Relaxed structures: Fm-3m Pt(100) on Pa-3 PdAs2(100)

9 cells of Pt(100) on 2 of PdAs2(100), with [01-1] along [011]; the film is strained by +1.8% and +1.8% in the plane and −3.0% along its normal. The learned potential PET-MAD placed the film on the substrate, for up to three pairs of terminations. DFT then relaxed up to 6 Å on each side of the interface, with the rest of the substrate held and the rest of the film rigid, and the same atoms of each slab alone.

The interface (As32Pd16Pt54), relaxed in r2SCAN+rVV10:
102
Lattice="6.01 6.01 0 -6.01 6.01 0 0 0 35.84" pbc="T T F"
As -0.776 0.868 7.073
As -2.233 3.872 7.071
As 3.777 3.872 7.071
As -0.776 6.878 7.073
Pd -0.045 3.07 7.824
Pd -2.961 6.071 7.826
Pd 3.049 6.071 7.826
Pd -0.045 9.08 7.824
As 2.318 2.389 8.299
As -5.325 5.396 8.299
As 0.685 5.396 8.299
As 2.318 8.399 8.299
As -0.708 2.295 10.055
As -2.297 5.301 10.059
As 3.713 5.301 10.059
As -0.708 8.305 10.055
Pd 2.995 2.997 10.727
Pd -6 6.003 10.729
Pd 0.01 6.003 10.729
Pd 2.995 9.007 10.727
As 0.71 3.709 11.409
As -3.713 6.715 11.411
As 2.297 6.715 11.411
As 0.71 9.719 11.409
As 5.317 6.651 13.043
As -2.319 9.675 13.037
As -2.323 3.647 13.052
As -0.689 6.66 13.054
Pd -0.016 2.956 13.704
Pd -2.991 5.942 13.709
Pd 2.996 5.967 13.728
Pd -0.006 8.971 13.728
As 0.688 5.249 14.44
As -3.724 8.226 14.368
As 0.712 11.247 14.41
As 2.314 8.264 14.464
As -0.705 2.212 15.983
As 3.664 5.209 16.005
As -0.771 8.207 16
As -2.247 5.179 16.058
Pd -3.076 8.881 16.64
Pd -0.054 11.908 16.635
Pd 0.005 5.979 16.736
Pd 3.074 8.939 16.743
As -3.78 6.579 17.311
As 0.734 3.668 17.397
As 2.339 6.709 17.375
As -0.203 9.663 17.876
Pt -2.411 5.596 19.133
Pt 3.657 7.586 19.225
Pt -2.328 9.61 19.204
Pt 1.758 9.573 19.224
Pt 1.529 1.698 19.31
Pt 1.535 5.462 19.259
Pt 5.601 5.698 19.336
Pt -0.418 7.539 19.259
Pt -0.559 3.588 19.371
Pt -2.459 3.598 21.245
Pt 1.628 3.604 21.229
Pt -4.383 5.609 21.198
Pt -0.451 5.609 21.224
Pt 3.572 5.593 21.212
Pt -2.411 7.591 21.203
Pt 1.595 7.568 21.211
Pt -0.371 9.58 21.203
Pt -0.442 1.591 21.255
Pt -0.406 3.592 23.129
Pt -2.423 5.598 23.128
Pt 1.587 5.592 23.126
Pt -4.417 7.602 23.119
Pt -0.411 7.594 23.113
Pt 3.583 7.595 23.129
Pt -2.399 9.601 23.108
Pt 1.575 9.602 23.129
Pt -0.407 11.598 23.097
Pt -0.413 1.587 24.991
Pt -2.416 3.591 24.991
Pt 1.591 3.591 24.991
Pt -4.419 5.594 24.991
Pt -0.413 5.594 24.991
Pt 3.594 5.594 24.991
Pt -2.416 7.598 24.991
Pt 1.591 7.598 24.991
Pt -0.412 9.601 24.991
Pt -0.411 3.59 26.893
Pt -2.414 5.594 26.893
Pt 1.592 5.594 26.893
Pt -4.418 7.597 26.893
Pt -0.411 7.597 26.893
Pt 3.596 7.597 26.893
Pt -2.414 9.601 26.893
Pt 1.592 9.601 26.893
Pt -0.411 11.604 26.893
Pt -0.411 1.588 28.748
Pt -2.414 3.591 28.748
Pt 1.593 3.591 28.748
Pt -4.418 5.595 28.748
Pt -0.411 5.595 28.748
Pt 3.596 5.595 28.748
Pt -2.414 7.598 28.748
Pt 1.593 7.598 28.748
Pt -0.411 9.601 28.748

The strained slab of Fm-3m Pt(100) alone (Pt54), relaxed in r2SCAN+rVV10:
54
Lattice="6.01 6.01 0 -6.01 6.01 0 0 0 23.04" pbc="T T F"
Pt -0.414 3.569 6.827
Pt -2.418 5.573 6.827
Pt 1.589 5.572 6.827
Pt -4.421 7.576 6.827
Pt -0.415 7.576 6.827
Pt 3.592 7.575 6.827
Pt -2.418 9.58 6.827
Pt 1.588 9.58 6.827
Pt -0.415 11.583 6.827
Pt -0.415 1.566 8.694
Pt -2.418 3.569 8.693
Pt 1.589 3.57 8.694
Pt -4.421 5.573 8.694
Pt -0.415 5.573 8.693
Pt 3.592 5.573 8.694
Pt -2.418 7.576 8.694
Pt 1.589 7.576 8.693
Pt -0.415 9.579 8.694
Pt -0.416 3.569 10.585
Pt -2.419 5.572 10.585
Pt 1.588 5.573 10.585
Pt -4.422 7.576 10.585
Pt -0.416 7.576 10.585
Pt 3.591 7.576 10.585
Pt -2.419 9.579 10.585
Pt 1.588 9.579 10.585
Pt -0.416 11.582 10.585
Pt -0.416 1.566 12.47
Pt -2.419 3.569 12.47
Pt 1.588 3.569 12.47
Pt -4.422 5.572 12.47
Pt -0.416 5.572 12.47
Pt 3.591 5.572 12.47
Pt -2.419 7.576 12.47
Pt 1.588 7.576 12.47
Pt -0.416 9.579 12.47
Pt -0.414 3.569 14.372
Pt -2.418 5.572 14.372
Pt 1.589 5.572 14.372
Pt -4.421 7.575 14.372
Pt -0.414 7.575 14.372
Pt 3.592 7.575 14.372
Pt -2.417 9.579 14.372
Pt 1.589 9.579 14.372
Pt -0.414 11.582 14.372
Pt -0.414 1.566 16.227
Pt -2.417 3.57 16.227
Pt 1.589 3.57 16.227
Pt -4.421 5.573 16.227
Pt -0.414 5.573 16.227
Pt 3.593 5.573 16.227
Pt -2.417 7.577 16.227
Pt 1.589 7.577 16.227
Pt -0.414 9.58 16.227
